Relaxed crystal structures

Li3Co5Pt8 (P4/mmm), relaxed in r2SCAN:
{"group": "P4/mmm", "cell": {"a": 5.499, "c": 7.071}, "sites": [["Co", "1a", 0, 0, 0], ["Co", "1c", 0.5, 0.5, 0], ["Co", "2e", 0, 0.5, 0.5], ["Co", "1d", 0.5, 0.5, 0.5], ["Li", "2f", 0, 0.5, 0], ["Li", "1b", 0, 0, 0.5], ["Pt", "8r", 0.249, 0.249, 0.2498]]}

YCo4Ir (P-6m2), relaxed in r2SCAN:
{"group": "P-6m2", "cell": {"a": 4.977, "c": 4.1}, "sites": [["Y", "1a", 0, 0, 0], ["Co", "1c", "1/3", "2/3", 0], ["Ir", "1e", "2/3", "1/3", 0], ["Co", "3k", 0.4954, 0.5046, 0.5]]}

ThFeCo3Ir (P-6m2), relaxed in r2SCAN:
{"group": "P-6m2", "cell": {"a": 5.107, "c": 4.091}, "sites": [["Th", "1a", 0, 0, 0], ["Fe", "1c", "1/3", "2/3", 0], ["Ir", "1e", "2/3", "1/3", 0], ["Co", "3k", 0.4962, 0.5038, 0.5]]}

Y4Co19Ir (Imm2), relaxed in r2SCAN:
{"group": "Imm2", "cell": {"a": 15.77, "b": 5.005, "c": 8.539}, "sites": [["Y", "2a", 0, 0, 0], ["Y", "2b", 0, 0.5, 0.5028], ["Y", "4c", 0.2489, 0, 0.0009], ["Ir", "2a", 0, 0, 0.3312], ["Co", "2a", 0, 0, 0.6728], ["Co", "2b", 0, 0.5, 0.8455], ["Co", "2b", 0, 0.5, 0.1594], ["Co", "4c", 0.2515, 0, 0.3286], ["Co", "4c", 0.2482, 0, 0.6726], ["Co", "4c", 0.1292, 0, 0.5021], ["Co", "4c", 0.3739, 0, 0.5014], ["Co", "8e", 0.1288, 0.2539, 0.2495], ["Co", "8e", 0.124, 0.25, 0.752]]}

La3Co14Ir (P-62m), relaxed in r2SCAN:
{"group": "P-62m", "cell": {"a": 8.966, "c": 3.885}, "sites": [["Ir", "1a", 0, 0, 0], ["Co", "2c", "1/3", "2/3", 0], ["Co", "3f", 0.3629, 0, 0], ["La", "3f", 0.6762, 0, 0], ["Co", "3g", 0.1815, 0, 0.5], ["Co", "6k", 0.4941, 0.6631, 0.5]]}

Y4Co19Ir (Amm2), relaxed in r2SCAN:
{"group": "Amm2", "cell": {"a": 15.698, "b": 5.064, "c": 8.501}, "sites": [["Y", "2a", 0, 0, -0.0029], ["Y", "4c", 0.2524, 0, 0.0003], ["Y", "2b", 0.5, 0, 0], ["Ir", "2a", 0, 0, 0.3325], ["Co", "2a", 0, 0, 0.6675], ["Co", "4c", 0.2532, 0, 0.3274], ["Co", "4c", 0.2542, 0, 0.6733], ["Co", "2b", 0.5, 0, 0.3271], ["Co", "2b", 0.5, 0, 0.6728], ["Co", "4c", 0.1309, 0, 0.5021], ["Co", "8f", 0.1301, 0.2521, 0.2481], ["Co", "4c", 0.3769, 0, 0.4998], ["Co", "8f", 0.3768, 0.2498, 0.2504]]}

Y4Co18NiOs (Imm2), relaxed in r2SCAN:
{"group": "Imm2", "cell": {"a": 15.725, "b": 5.031, "c": 8.516}, "sites": [["Y", "2a", 0, 0, -0.002], ["Y", "2b", 0, 0.5, 0.5128], ["Y", "4c", 0.2502, 0, 0.0063], ["Os", "2a", 0, 0, 0.3368], ["Ni", "2a", 0, 0, 0.6674], ["Co", "2b", 0, 0.5, 0.8456], ["Co", "2b", 0, 0.5, 0.1836], ["Co", "4c", 0.2513, 0, 0.3341], ["Co", "4c", 0.2498, 0, 0.6784], ["Co", "4c", 0.1292, 0, 0.5104], ["Co", "4c", 0.3752, 0, 0.5035], ["Co", "8e", 0.1278, 0.2527, 0.2541], ["Co", "8e", 0.1255, 0.2491, 0.7563]]}

Y4Co19Ir (Immm), relaxed in r2SCAN:
{"group": "Immm", "cell": {"a": 15.55, "b": 5.012, "c": 8.65}, "sites": [["Ir", "2a", 0, 0, 0], ["Co", "2b", 0, 0.5, 0.5], ["Co", "4e", 0.2485, 0, 0], ["Co", "8l", 0, 0.2511, 0.2563], ["Co", "8k", 0.25, 0.25, 0.25], ["Y", "4f", 0.1209, 0.5, 0], ["Y", "4f", 0.3737, 0.5, 0], ["Co", "8m", 0.1269, 0, 0.1846], ["Co", "8m", 0.374, 0, 0.1717]]}

Y4Co19Ir (Cmmm), relaxed in r2SCAN:
{"group": "Cmmm", "cell": {"a": 9.826, "b": 17.556, "c": 3.902}, "sites": [["Ir", "2a", 0, 0, 0], ["Co", "2b", 0.5, 0, 0], ["Co", "4e", 0.25, 0.25, 0], ["Co", "8p", 0.1264, 0.1299, 0], ["Co", "8p", 0.3745, 0.1218, 0], ["Y", "4h", 0.2345, 0, 0.5], ["Y", "4j", 0, 0.2574, 0.5], ["Co", "4j", 0, 0.1024, 0.5], ["Co", "4j", 0, 0.4234, 0.5], ["Co", "8q", 0.2496, 0.1667, 0.5]]}

Y4Co19Ir (P-6m2), relaxed in r2SCAN:
{"group": "P-6m2", "cell": {"a": 9.929, "c": 3.945}, "sites": [["Ir", "1a", 0, 0, 0], ["Co", "3j", 0.5022, 0.4978, 0], ["Co", "3j", 0.1698, 0.8302, 0], ["Co", "1e", "2/3", "1/3", 0], ["Y", "3j", 0.8322, 0.1678, 0], ["Y", "1c", "1/3", "2/3", 0], ["Co", "3k", 0.0878, 0.9122, 0.5], ["Co", "3k", 0.584, 0.416, 0.5], ["Co", "6m", 0.5821, 0.918, 0.5]]}
